Relaxed crystal structures

SrMnBi2 (I4/mmm), relaxed in r2SCAN:
{"group": "I4/mmm", "cell": {"a": 4.563, "c": 23.532}, "sites": [["Sr", "4e", 0, 0, 0.1138], ["Mn", "4d", 0, 0.5, 0.25], ["Bi", "4c", 0, 0.5, 0], ["Bi", "4e", 0, 0, 0.3235]]}

SrTcAs2 (Imm2), relaxed in r2SCAN:
{"group": "Imm2", "cell": {"a": 22.291, "b": 3.947, "c": 4.076}, "sites": [["Sr", "4c", 0.1115, 0, 0], ["Tc", "4c", 0.2508, 0, 0.5008], ["As", "4c", 0.3176, 0, 0.0006], ["As", "2a", 0, 0, 0.487], ["As", "2b", 0, 0.5, 0.0937]]}

CaTcN2 (I-42d), relaxed in r2SCAN:
{"group": "I-42d", "cell": {"a": 5.604, "c": 6.921}, "sites": [["Tc", "4a", 0, 0, 0], ["Ca", "4b", 0, 0, 0.5], ["N", "8d", 0.1816, 0.25, 0.125]]}
